Relaxed structures from a DFT study of an adlayer of NH on Si-terminated ZrSi2(021) (axes c < a < b)

They can include metastable forms and reference structures, such as a clean host or a free molecule. Learned potentials proposed many of the starting structures, and made any amorphous part.

A slab (H15N15Si36Zr18), relaxed in rev-vdW-DF2 with the first 30 atoms held:
84
Lattice="9.9472 0 0 -3.7619 9.2084 0 0 0 25" pbc="T T F"
Si 2.498 0.55 6
Si 4.559 3.619 6
Si 6.621 6.689 6
Si 7.399 1.712 6.352
Si -0.487 4.781 6.352
Si 1.575 7.851 6.352
Zr 9.669 0.187 7.045
Zr 1.783 3.256 7.045
Zr 3.845 6.326 7.045
Zr 4.782 1.242 7.301
Zr 6.844 4.311 7.301
Zr -1.041 7.381 7.301
Si -0.833 2.787 7.994
Si 1.229 5.856 7.994
Si 3.291 8.926 7.994
Si 2.007 0.879 8.345
Si 4.068 3.949 8.345
Si 6.13 7.018 8.345
Si 5.917 2.707 9.291
Si -1.969 5.777 9.291
Si 0.093 8.846 9.291
Si 8.756 0.8 9.642
Si 0.871 3.869 9.642
Si 2.932 6.939 9.642
Zr 3.141 2.345 10.335
Zr 5.202 5.414 10.335
Zr -2.683 8.484 10.335
Zr 6.14 0.33 10.591
Zr 8.202 3.4 10.591
Zr 0.316 6.469 10.591
Si 4.596 8.008 11.255
Si 0.508 1.867 11.359
Si 2.548 4.936 11.357
Si 5.509 3.059 11.548
Si -2.382 6.012 11.637
Si -0.455 9.164 11.694
Si 7.223 1.846 12.624
Si -0.573 4.746 12.62
Si 1.336 8.07 12.719
Si 4.299 6.131 12.819
Si 2.198 3.03 12.939
Si -3.554 8.962 12.99
Zr 4.646 1.585 13.48
Zr 6.594 4.427 13.686
Zr -1.244 7.213 13.797
Zr -0.454 2.313 14.044
Zr 3.682 8.656 13.971
Zr 1.649 5.769 14.121
Si 5.759 7.018 14.483
N 0.963 0.589 14.577
N 4.803 3.528 14.677
N 7.165 6.232 14.982
Si 2.601 0.94 15.103
Si 3.153 3.596 15.183
N -0.201 5.847 15.237
H 0.479 0.097 15.349
N 8.201 1.029 15.341
N 2.136 7.635 15.365
Si 1.061 8.934 15.365
H 5.296 3.203 15.511
N 7.345 3.636 15.72
N 4.749 7.543 15.686
N 2.769 5.115 15.762
N -0.615 8.6 15.819
N 0.075 3.198 15.941
H 8.788 0.516 16.009
H 7.406 6.126 16.032
H 0.041 6.436 16.05
N 5.528 1.194 16.065
H 3.55 5.711 16.08
N 2.76 2.265 16.227
Si -0.969 4.534 16.243
H 2.618 7.403 16.238
H 6.719 4.222 16.3
Si 7.162 1.938 16.418
H 4.774 1.66 16.602
H 5.043 7.851 16.615
H -0.055 2.518 16.708
H -0.923 8.14 16.695
H 2.055 2.508 16.93
N -1.478 5.559 17.465
N 7.583 2.106 17.989
H -1.935 5.112 18.268
H 7.385 1.412 18.709

A slab (H15N15Si36Zr18), relaxed in rev-vdW-DF2 with the first 30 atoms held:
84
Lattice="9.9472 0 0 -3.7619 9.2084 0 0 0 25" pbc="T T F"
Si 2.498 0.55 6
Si 4.559 3.619 6
Si 6.621 6.689 6
Si 7.399 1.712 6.352
Si -0.487 4.781 6.352
Si 1.575 7.851 6.352
Zr 9.669 0.187 7.045
Zr 1.783 3.256 7.045
Zr 3.845 6.326 7.045
Zr 4.782 1.242 7.301
Zr 6.844 4.311 7.301
Zr -1.041 7.381 7.301
Si -0.833 2.787 7.994
Si 1.229 5.856 7.994
Si 3.291 8.926 7.994
Si 2.007 0.879 8.345
Si 4.068 3.949 8.345
Si 6.13 7.018 8.345
Si 5.917 2.707 9.291
Si -1.969 5.777 9.291
Si 0.093 8.846 9.291
Si 8.756 0.8 9.642
Si 0.871 3.869 9.642
Si 2.932 6.939 9.642
Zr 3.141 2.345 10.335
Zr 5.202 5.414 10.335
Zr -2.683 8.484 10.335
Zr 6.14 0.33 10.591
Zr 8.202 3.4 10.591
Zr 0.316 6.469 10.591
Si 0.519 1.894 11.339
Si 2.523 4.898 11.359
Si 4.694 8.114 11.421
Si 5.441 3.03 11.62
Si -0.311 9.136 11.576
Si -2.469 6.092 11.659
Si 1.6 7.847 12.547
Si 7.21 1.867 12.706
Si -0.694 4.883 12.697
Si 4.09 6.105 12.716
Si 2.273 2.894 12.952
Si -3.482 9.074 12.951
Zr 4.579 1.286 13.526
Zr -0.993 7.507 13.496
Zr 6.519 4.428 13.65
Zr -0.374 2.48 14.054
N 4.422 5.189 14.217
Zr 3.72 8.671 14.347
Zr 1.777 5.529 14.453
Si 1.907 1.059 14.998
Si 3.855 3.469 15.046
H 4.593 5.87 14.982
Si 6.77 7.644 15.031
N 5.525 0.207 15.111
N 0.264 6.977 15.143
N 0.153 4.372 15.438
N 3.423 1.758 15.496
N -1.779 8.581 15.474
N 7.957 1.229 15.592
Si -1.514 4.678 15.583
N 7.252 5.986 15.571
N 5.238 7.84 15.641
N 5.56 3.321 15.718
N 2.756 7.162 15.722
H 5.691 0.915 15.837
N 0.607 1.738 15.845
Si 7.195 2.714 15.798
H -0.329 6.618 15.904
N 2.837 4.419 16.037
Si 1.297 8.031 16.102
H 8.762 1.081 16.226
H 3.82 1.299 16.334
H 0.519 4.029 16.329
H 6.707 5.807 16.43
H 3.266 6.599 16.4
H -1.214 8.432 16.355
H 5.553 3.978 16.517
H 0.9 2.31 16.64
H 5.035 7.694 16.632
H 2.35 3.88 16.757
N 7.852 3.784 17.011
N 0.419 8.36 17.454
H 8.501 3.453 17.725
H 0.772 8.717 18.339

A slab (H15N15Si36Zr18), relaxed in rev-vdW-DF2 with the first 30 atoms held:
84
Lattice="9.9472 0 0 -3.7619 9.2084 0 0 0 25" pbc="T T F"
Si 2.498 0.55 6
Si 4.559 3.619 6
Si 6.621 6.689 6
Si 7.399 1.712 6.352
Si -0.487 4.781 6.352
Si 1.575 7.851 6.352
Zr 9.669 0.187 7.045
Zr 1.783 3.256 7.045
Zr 3.845 6.326 7.045
Zr 4.782 1.242 7.301
Zr 6.844 4.311 7.301
Zr -1.041 7.381 7.301
Si -0.833 2.787 7.994
Si 1.229 5.856 7.994
Si 3.291 8.926 7.994
Si 2.007 0.879 8.345
Si 4.068 3.949 8.345
Si 6.13 7.018 8.345
Si 5.917 2.707 9.291
Si -1.969 5.777 9.291
Si 0.093 8.846 9.291
Si 8.756 0.8 9.642
Si 0.871 3.869 9.642
Si 2.932 6.939 9.642
Zr 3.141 2.345 10.335
Zr 5.202 5.414 10.335
Zr -2.683 8.484 10.335
Zr 6.14 0.33 10.591
Zr 8.202 3.4 10.591
Zr 0.316 6.469 10.591
Si 4.593 8.004 11.263
Si 0.516 1.877 11.363
Si 2.541 4.939 11.366
Si 5.537 3.096 11.553
Si -2.385 6.005 11.673
Si -0.46 9.122 11.677
Si 7.22 1.847 12.615
Si -0.584 4.752 12.651
Si 1.336 8.015 12.652
Si 4.288 6.124 12.844
Si 2.216 3.044 12.944
Si -3.556 8.971 12.995
Zr 4.605 1.546 13.366
Zr 6.595 4.375 13.797
Zr -1.219 7.279 13.847
Zr 3.62 8.677 14.007
Zr -0.435 2.321 14.06
Zr 1.658 5.799 14.171
Si 5.77 7.044 14.478
N 1.02 0.552 14.581
N 4.914 3.296 14.8
N 7.165 6.244 15.009
Si 2.663 0.957 15.138
Si 3.269 3.562 15.223
N 8.179 1.061 15.34
N -0.196 5.901 15.274
H 0.523 0.096 15.37
N 2.12 7.704 15.433
H 5.286 2.731 15.591
Si 1.216 9.171 15.59
N 2.913 5.128 15.694
N 4.763 7.593 15.668
H 8.791 0.49 15.94
N 0.061 3.226 15.92
N 7.362 3.665 15.874
N -0.5 8.685 15.898
H 3.68 5.748 16.003
H 7.381 6.178 16.047
H 0.031 6.522 16.068
N 2.715 2.297 16.247
Si -0.954 4.582 16.29
H 2.636 7.424 16.273
H 6.656 4.215 16.39
Si 7.355 1.936 16.611
H 4.986 7.875 16.625
N 5.743 1.155 16.692
H -0.116 2.551 16.705
H 1.909 2.57 16.819
H -0.838 8.239 16.769
H 5.201 1.384 17.532
N -1.337 5.589 17.565
N 8.315 1.794 17.947
H -1.788 5.192 18.394
H 8.251 2.362 18.79

A slab (H15N15Si36Zr18), relaxed in rev-vdW-DF2 with the first 30 atoms held:
84
Lattice="9.9472 0 0 -3.7619 9.2084 0 0 0 25" pbc="T T F"
Si 2.498 0.55 6
Si 4.559 3.619 6
Si 6.621 6.689 6
Si 7.399 1.712 6.352
Si -0.487 4.781 6.352
Si 1.575 7.851 6.352
Zr 9.669 0.187 7.045
Zr 1.783 3.256 7.045
Zr 3.845 6.326 7.045
Zr 4.782 1.242 7.301
Zr 6.844 4.311 7.301
Zr -1.041 7.381 7.301
Si -0.833 2.787 7.994
Si 1.229 5.856 7.994
Si 3.291 8.926 7.994
Si 2.007 0.879 8.345
Si 4.068 3.949 8.345
Si 6.13 7.018 8.345
Si 5.917 2.707 9.291
Si -1.969 5.777 9.291
Si 0.093 8.846 9.291
Si 8.756 0.8 9.642
Si 0.871 3.869 9.642
Si 2.932 6.939 9.642
Zr 3.141 2.345 10.335
Zr 5.202 5.414 10.335
Zr -2.683 8.484 10.335
Zr 6.14 0.33 10.591
Zr 8.202 3.4 10.591
Zr 0.316 6.469 10.591
Si 4.595 7.958 11.296
Si 0.499 1.872 11.355
Si 2.556 4.942 11.4
Si 5.501 3.05 11.563
Si -2.384 6.064 11.628
Si -0.455 9.147 11.679
Si 7.244 1.764 12.601
Si -0.595 4.785 12.588
Si 1.342 8.073 12.737
Si 4.324 6.075 12.842
Si -3.655 9.156 12.831
Si 2.292 3.042 13.078
Zr 4.606 1.536 13.396
Zr 6.725 4.39 13.544
Zr -1.374 7.284 13.911
Zr 3.759 8.567 14.029
Zr -0.474 2.33 14.12
Zr 1.586 5.755 14.098
N 1.007 0.294 14.466
N 6.996 6.244 14.938
Si 2.574 0.952 15.004
Si 5.266 6.148 15.035
N -0.296 5.904 15.227
Si 1.046 8.915 15.245
H -3.28 8.983 15.191
Si 3.374 3.733 15.257
N 8.279 0.919 15.418
N 7.663 3.501 15.39
N 2.1 7.612 15.372
N 5.023 4.425 15.509
N 5.524 1.309 15.624
H 6.936 4.112 15.787
N 2.424 5.005 15.844
N 4.67 7.512 15.759
N -0.595 8.67 15.841
H 7.381 6.044 15.93
N 0.155 3.164 15.969
H -0.048 6.496 16.035
H 8.906 0.552 16.14
N 2.901 2.272 16.113
Si 7.113 1.921 16.241
Si -0.906 4.484 16.202
H 2.598 7.435 16.25
H 4.847 1.747 16.272
H 1.115 3.295 16.271
H 5.373 4.16 16.453
H 2.797 5.549 16.625
H 5.044 7.865 16.642
H -0.854 8.304 16.771
H 2.713 2.271 17.122
N -1.576 5.4 17.417
N 6.792 2.114 17.829
H 7.888 4.941 18.194
H 7.448 2.575 18.46

A slab (H16N16Si36Zr18), relaxed in rev-vdW-DF2 with the first 30 atoms held:
86
Lattice="9.9472 0 0 -3.7619 9.2084 0 0 0 25" pbc="T T F"
Si 2.498 0.55 6
Si 4.559 3.619 6
Si 6.621 6.689 6
Si 7.399 1.712 6.352
Si -0.487 4.781 6.352
Si 1.575 7.851 6.352
Zr 9.669 0.187 7.045
Zr 1.783 3.256 7.045
Zr 3.845 6.326 7.045
Zr 4.782 1.242 7.301
Zr 6.844 4.311 7.301
Zr -1.041 7.381 7.301
Si -0.833 2.787 7.994
Si 1.229 5.856 7.994
Si 3.291 8.926 7.994
Si 2.007 0.879 8.345
Si 4.068 3.949 8.345
Si 6.13 7.018 8.345
Si 5.917 2.707 9.291
Si -1.969 5.777 9.291
Si 0.093 8.846 9.291
Si 8.756 0.8 9.642
Si 0.871 3.869 9.642
Si 2.932 6.939 9.642
Zr 3.141 2.345 10.335
Zr 5.202 5.414 10.335
Zr -2.683 8.484 10.335
Zr 6.14 0.33 10.591
Zr 8.202 3.4 10.591
Zr 0.316 6.469 10.591
Si 4.607 7.965 11.324
Si 0.504 1.891 11.388
Si 2.576 4.949 11.366
Si 5.472 3.033 11.581
Si -2.363 6.088 11.645
Si -0.466 9.127 11.684
Si 7.279 1.735 12.524
Si -0.57 4.783 12.609
Si 1.357 8.046 12.625
Si 4.329 6.085 12.885
Si -3.648 9.173 12.883
Si 2.352 3.11 13.085
Zr 4.664 1.426 13.429
Zr 6.713 4.375 13.538
Zr 1.646 5.804 13.978
Zr -1.273 7.207 14.003
Zr 3.715 8.611 14.068
Zr -0.577 2.346 14.219
N 1.058 0.103 14.502
Si 2.61 0.851 14.992
N 7.058 6.117 15.012
N 7.541 3.311 15.125
Si 5.317 6.119 15.103
H -3.289 8.852 15.23
N -0.141 5.909 15.321
N 2.159 7.59 15.286
Si 3.231 3.785 15.351
N 5.488 1.155 15.511
N 4.88 4.439 15.541
N 8.237 0.906 15.568
H 7.905 3.966 15.834
N 4.804 7.552 15.752
H 7.487 5.8 15.898
N -0.482 8.653 15.887
H 4.75 1.739 15.976
N 0.181 3.052 16.019
H -0.005 6.653 16.028
H 2.727 7.168 16.025
N 2.939 2.218 16.061
Si 6.971 1.966 16.157
N 2.174 4.903 16.154
H 8.758 0.375 16.268
Si 1.311 8.748 16.285
H 5.401 4.002 16.354
Si 0.402 4.685 16.535
H 4.44 7.7 16.699
H -0.99 8.355 16.737
H -0.028 2.472 16.84
H 2.628 5.577 16.781
H 2.737 2.205 17.068
N 6.441 2.591 17.589
N 1.89 8.462 17.791
N -0.286 5.247 17.911
H 7.061 3.115 18.211
H 1.627 9.001 18.617
H -0.089 4.928 18.858

A slab (H16N16Si36Zr18), relaxed in rev-vdW-DF2 with the first 30 atoms held:
86
Lattice="9.9472 0 0 -3.7619 9.2084 0 0 0 25" pbc="T T F"
Si 2.498 0.55 6
Si 4.559 3.619 6
Si 6.621 6.689 6
Si 7.399 1.712 6.352
Si -0.487 4.781 6.352
Si 1.575 7.851 6.352
Zr 9.669 0.187 7.045
Zr 1.783 3.256 7.045
Zr 3.845 6.326 7.045
Zr 4.782 1.242 7.301
Zr 6.844 4.311 7.301
Zr -1.041 7.381 7.301
Si -0.833 2.787 7.994
Si 1.229 5.856 7.994
Si 3.291 8.926 7.994
Si 2.007 0.879 8.345
Si 4.068 3.949 8.345
Si 6.13 7.018 8.345
Si 5.917 2.707 9.291
Si -1.969 5.777 9.291
Si 0.093 8.846 9.291
Si 8.756 0.8 9.642
Si 0.871 3.869 9.642
Si 2.932 6.939 9.642
Zr 3.141 2.345 10.335
Zr 5.202 5.414 10.335
Zr -2.683 8.484 10.335
Zr 6.14 0.33 10.591
Zr 8.202 3.4 10.591
Zr 0.316 6.469 10.591
Si 4.58 7.974 11.314
Si 0.491 1.881 11.37
Si 2.557 4.96 11.372
Si 5.494 3.035 11.571
Si -2.366 6.055 11.61
Si -0.465 9.138 11.705
Si 7.328 1.695 12.504
Si -0.566 4.791 12.619
Si 1.379 8.017 12.611
Si 4.291 6.114 12.861
Si -3.654 9.19 12.893
Si 2.383 3.095 13.082
Zr 4.698 1.424 13.404
Zr 6.712 4.364 13.549
Zr -1.278 7.202 13.858
Zr 3.689 8.584 14.129
Zr 1.628 5.816 14.15
Zr -0.618 2.373 14.261
N 0.819 0.569 14.559
Si 2.474 1.084 14.822
N 7.065 6.2 14.9
Si 5.332 6.151 15.018
N 7.503 3.314 15.168
Si 3.355 3.864 15.291
H -3.329 9.141 15.276
N 5.033 4.436 15.446
N -0.159 6.114 15.427
N 2.109 7.697 15.401
N 5.459 1.192 15.48
N -0.626 8.78 15.498
N 8.181 0.883 15.584
N 4.746 7.517 15.737
H 4.756 1.845 15.886
H 7.588 4.043 15.923
H 7.42 5.943 15.881
N 2.916 2.32 16.001
N 0.122 3.262 16.033
N 2.396 5.071 15.973
Si 6.951 1.968 16.177
H 0.036 6.816 16.162
H 2.667 7.296 16.161
Si 1.065 8.846 16.2
H 8.786 0.525 16.325
H 1.105 3.094 16.265
H 5.512 4.06 16.305
H -1.139 8.507 16.364
Si -0.483 4.77 16.474
H 4.968 7.792 16.695
H 2.719 5.556 16.813
H 2.999 2.124 17.008
N -1.747 5.213 17.401
N 6.606 2.651 17.633
N 0.706 8.744 17.786
H 7.752 4.485 17.982
H 6.108 2.1 18.336
H 1.361 8.62 18.555

A slab (H16N16Si36Zr18), relaxed in rev-vdW-DF2 with the first 30 atoms held:
86
Lattice="9.9472 0 0 -3.7619 9.2084 0 0 0 25" pbc="T T F"
Si 2.498 0.55 6
Si 4.559 3.619 6
Si 6.621 6.689 6
Si 7.399 1.712 6.352
Si -0.487 4.781 6.352
Si 1.575 7.851 6.352
Zr 9.669 0.187 7.045
Zr 1.783 3.256 7.045
Zr 3.845 6.326 7.045
Zr 4.782 1.242 7.301
Zr 6.844 4.311 7.301
Zr -1.041 7.381 7.301
Si -0.833 2.787 7.994
Si 1.229 5.856 7.994
Si 3.291 8.926 7.994
Si 2.007 0.879 8.345
Si 4.068 3.949 8.345
Si 6.13 7.018 8.345
Si 5.917 2.707 9.291
Si -1.969 5.777 9.291
Si 0.093 8.846 9.291
Si 8.756 0.8 9.642
Si 0.871 3.869 9.642
Si 2.932 6.939 9.642
Zr 3.141 2.345 10.335
Zr 5.202 5.414 10.335
Zr -2.683 8.484 10.335
Zr 6.14 0.33 10.591
Zr 8.202 3.4 10.591
Zr 0.316 6.469 10.591
Si 4.577 7.966 11.315
Si 0.503 1.887 11.35
Si 2.547 4.948 11.381
Si 5.487 3.04 11.58
Si -2.391 6.06 11.616
Si -0.451 9.152 11.71
Si 7.31 1.735 12.532
Si -0.588 4.788 12.594
Si 1.374 8.018 12.623
Si -3.689 9.183 12.813
Si 4.278 6.102 12.858
Si 2.363 3.025 13.064
Zr 4.731 1.439 13.46
Zr 6.731 4.389 13.533
Zr -1.295 7.211 13.862
Zr 1.592 5.769 14.145
Zr 3.663 8.592 14.119
Zr -0.502 2.345 14.167
N 0.867 0.409 14.465
Si 2.477 1.037 14.787
N 7.012 6.26 14.884
Si 5.283 6.172 15.015
Si 3.37 3.815 15.228
H -3.327 9.017 15.189
N -0.279 5.961 15.324
N 7.699 3.542 15.374
N 2.081 7.652 15.402
N 8.269 0.937 15.49
N 5.582 1.227 15.526
N 5.042 4.429 15.45
N -0.572 8.753 15.473
N 4.721 7.545 15.744
N 2.978 2.264 15.945
H 7.032 4.161 15.866
N 2.421 5.031 15.902
H 7.38 6.054 15.871
H 4.893 1.855 15.981
N 0.202 3.185 15.961
H -0.039 6.569 16.127
H 2.646 7.239 16.15
H 8.906 0.568 16.201
Si 7.089 1.972 16.243
Si -0.875 4.485 16.224
Si 1.103 8.847 16.215
H 1.153 3.24 16.317
H 5.402 4.126 16.386
H -1.057 8.516 16.368
H 4.805 7.792 16.73
H 2.629 5.439 16.816
H 3.101 2.043 16.946
N -1.78 5.137 17.455
N 6.608 2.328 17.759
N 0.684 8.749 17.786
H -1.38 5.806 18.12
H 7.158 2.996 18.307
H 1.318 8.938 18.562

A slab (H16N16Si36Zr18), relaxed in rev-vdW-DF2 with the first 30 atoms held:
86
Lattice="9.9472 0 0 -3.7619 9.2084 0 0 0 25" pbc="T T F"
Si 2.498 0.55 6
Si 4.559 3.619 6
Si 6.621 6.689 6
Si 7.399 1.712 6.352
Si -0.487 4.781 6.352
Si 1.575 7.851 6.352
Zr 9.669 0.187 7.045
Zr 1.783 3.256 7.045
Zr 3.845 6.326 7.045
Zr 4.782 1.242 7.301
Zr 6.844 4.311 7.301
Zr -1.041 7.381 7.301
Si -0.833 2.787 7.994
Si 1.229 5.856 7.994
Si 3.291 8.926 7.994
Si 2.007 0.879 8.345
Si 4.068 3.949 8.345
Si 6.13 7.018 8.345
Si 5.917 2.707 9.291
Si -1.969 5.777 9.291
Si 0.093 8.846 9.291
Si 8.756 0.8 9.642
Si 0.871 3.869 9.642
Si 2.932 6.939 9.642
Zr 3.141 2.345 10.335
Zr 5.202 5.414 10.335
Zr -2.683 8.484 10.335
Zr 6.14 0.33 10.591
Zr 8.202 3.4 10.591
Zr 0.316 6.469 10.591
Si 4.585 7.972 11.303
Si 0.489 1.881 11.378
Si 2.561 4.957 11.37
Si 5.49 3.032 11.577
Si -2.361 6.06 11.613
Si -0.465 9.14 11.701
Si 7.318 1.704 12.506
Si -0.576 4.788 12.623
Si 1.369 8.024 12.608
Si 4.306 6.107 12.859
Si -3.64 9.19 12.914
Si 2.399 3.1 13.088
Zr 4.696 1.421 13.423
Zr 6.703 4.378 13.556
Zr -1.268 7.225 13.875
Zr 1.631 5.803 14.108
Zr 3.705 8.582 14.074
Zr -0.634 2.362 14.278
N 0.837 0.566 14.586
Si 2.498 1.061 14.893
N 7.062 6.212 14.891
Si 5.331 6.172 15.051
N 7.472 3.304 15.168
Si 3.354 3.877 15.304
N 2.131 7.687 15.311
H -3.339 9.143 15.296
N -0.142 6.116 15.413
N 5.407 1.183 15.543
N 5.029 4.454 15.469
N 8.152 0.886 15.562
N -0.628 8.767 15.611
N 4.79 7.563 15.749
H 7.556 4.035 15.919
N 2.378 5.083 15.946
H 7.416 5.962 15.88
H 4.705 1.809 15.987
N 2.892 2.346 16.041
N 0.092 3.268 16.046
H 2.631 7.251 16.091
Si 6.929 1.956 16.188
H 1.088 3.126 16.233
H 0.126 6.789 16.157
Si 1.12 8.782 16.219
H 8.728 0.439 16.276
H 5.508 4.075 16.326
H -1.184 8.409 16.41
Si -0.509 4.785 16.459
H 4.511 7.689 16.723
H 2.561 5.544 16.841
H 2.846 2.253 17.063
N -1.777 5.248 17.372
N 6.614 2.665 17.642
N 1.279 8.305 17.768
H 7.712 4.52 17.948
H 6.222 2.096 18.395
H 0.773 8.662 18.576

A slab (H17N17Si36Zr18), relaxed in rev-vdW-DF2 with the first 30 atoms held:
88
Lattice="9.9472 0 0 -3.7619 9.2084 0 0 0 25" pbc="T T F"
Si 2.498 0.55 6
Si 4.559 3.619 6
Si 6.621 6.689 6
Si 7.399 1.712 6.352
Si -0.487 4.781 6.352
Si 1.575 7.851 6.352
Zr 9.669 0.187 7.045
Zr 1.783 3.256 7.045
Zr 3.845 6.326 7.045
Zr 4.782 1.242 7.301
Zr 6.844 4.311 7.301
Zr -1.041 7.381 7.301
Si -0.833 2.787 7.994
Si 1.229 5.856 7.994
Si 3.291 8.926 7.994
Si 2.007 0.879 8.345
Si 4.068 3.949 8.345
Si 6.13 7.018 8.345
Si 5.917 2.707 9.291
Si -1.969 5.777 9.291
Si 0.093 8.846 9.291
Si 8.756 0.8 9.642
Si 0.871 3.869 9.642
Si 2.932 6.939 9.642
Zr 3.141 2.345 10.335
Zr 5.202 5.414 10.335
Zr -2.683 8.484 10.335
Zr 6.14 0.33 10.591
Zr 8.202 3.4 10.591
Zr 0.316 6.469 10.591
Si 4.607 8 11.239
Si 0.503 1.869 11.328
Si 2.535 4.965 11.399
Si 5.385 3.056 11.628
Si -2.374 6.062 11.6
Si -0.399 9.143 11.749
Si 7.182 1.897 12.652
Si -0.53 4.875 12.738
Si 4.272 6.149 12.734
Si 1.43 7.792 12.658
Si -3.652 9.172 12.795
Si 2.212 3.073 12.893
Zr 6.625 4.518 13.481
Zr 4.691 1.385 13.592
Zr -1.402 7.458 13.72
Zr 3.761 8.704 13.94
Zr -0.519 2.321 13.998
H 1.625 6.338 14.338
N 1.032 0.379 14.399
N 0.913 7.11 14.352
Si 3.273 3.713 14.924
Si 5.133 6.213 14.938
N 6.883 6.332 14.882
H -3.382 9.074 15.028
N 4.904 4.439 15.163
N 5.722 0.32 15.346
N 8.335 0.935 15.426
N 3.454 2.018 15.472
N 4.187 7.381 15.66
Si 2.119 0.845 15.771
N 2.25 4.704 15.832
Zr 0.225 5.282 15.843
H 7.33 5.987 15.775
Si 1.004 8.164 15.82
N -0.739 8.541 15.824
H 5.521 3.939 15.858
N -0.381 3.277 15.996
H 9.107 0.731 16.105
H 4.06 1.91 16.303
Si 6.892 1.152 16.385
H 0.249 2.478 16.427
H 2.762 5.424 16.357
H 4.431 7.768 16.577
H -1.158 7.959 16.564
N 6.758 2.886 16.66
N 1.011 1.107 16.948
N 1.12 6.954 16.983
N -1.464 5.291 17.146
Si 8.334 3.547 17.309
H 6.136 3.004 17.479
N 6.811 0.454 17.941
H 1.197 1.351 17.92
H -1.704 5.851 17.967
H 1.039 7.142 17.982
H 3.002 8.663 18.12
H 7.38 0.99 18.626
N 8.484 2.759 18.753
H -0.734 3.032 19.414

A slab (H17N17Si36Zr18), relaxed in rev-vdW-DF2 with the first 30 atoms held:
88
Lattice="9.9472 0 0 -3.7619 9.2084 0 0 0 25" pbc="T T F"
Si 2.498 0.55 6
Si 4.559 3.619 6
Si 6.621 6.689 6
Si 7.399 1.712 6.352
Si -0.487 4.781 6.352
Si 1.575 7.851 6.352
Zr 9.669 0.187 7.045
Zr 1.783 3.256 7.045
Zr 3.845 6.326 7.045
Zr 4.782 1.242 7.301
Zr 6.844 4.311 7.301
Zr -1.041 7.381 7.301
Si -0.833 2.787 7.994
Si 1.229 5.856 7.994
Si 3.291 8.926 7.994
Si 2.007 0.879 8.345
Si 4.068 3.949 8.345
Si 6.13 7.018 8.345
Si 5.917 2.707 9.291
Si -1.969 5.777 9.291
Si 0.093 8.846 9.291
Si 8.756 0.8 9.642
Si 0.871 3.869 9.642
Si 2.932 6.939 9.642
Zr 3.141 2.345 10.335
Zr 5.202 5.414 10.335
Zr -2.683 8.484 10.335
Zr 6.14 0.33 10.591
Zr 8.202 3.4 10.591
Zr 0.316 6.469 10.591
Si 0.511 1.908 11.313
Si 2.564 4.946 11.374
Si 4.614 7.996 11.368
Si 5.434 3.005 11.63
Si -2.372 6.079 11.627
Si -0.438 9.166 11.701
Si 7.207 1.746 12.605
Si -0.571 4.793 12.567
Si 1.354 8.064 12.685
Si 0.184 0.014 12.774
Si 4.296 6.099 12.845
Si 2.289 3.057 12.946
Zr 6.754 4.368 13.523
Zr 4.613 1.44 13.634
Zr -1.278 7.296 13.949
Zr -0.452 2.377 14.047
Zr 1.619 5.723 14.102
Zr 3.738 8.631 14.219
N 1.148 0.014 14.347
N 7.05 6.194 14.895
Si 3.405 3.709 15.028
Si 5.318 6.128 14.991
H -3.327 8.756 14.954
N -0.229 5.918 15.247
N 7.75 3.458 15.331
N 8.55 0.899 15.439
N 5.068 4.354 15.368
N 2.168 7.53 15.402
N 5.788 1.099 15.562
N 3.22 2.05 15.634
Si 2.083 0.634 15.806
N 0.264 3.214 15.841
H 7.01 4.012 15.785
N 2.473 4.872 15.814
N 4.783 7.5 15.767
N -0.43 8.582 15.762
H 7.422 6.004 15.906
H 9.385 0.701 16.125
H 0.082 6.439 16.081
H 2.797 7.126 16.108
H 5.279 1.727 16.214
Si 7.355 1.859 16.224
H 1.202 3.341 16.213
Si -0.847 4.476 16.158
H 5.379 4.061 16.319
Si 1.302 8.742 16.318
H 5.385 7.913 16.492
H 3.657 1.978 16.579
H -0.756 7.987 16.56
H 2.776 5.281 16.702
N 0.902 0.436 16.925
N -1.581 5.35 17.356
N 6.854 2.197 17.738
H 0.994 0.706 17.904
N 1.153 8.719 17.939
H 7.874 4.926 18.143
H 7.437 2.636 18.449
H 1.901 9.033 18.559
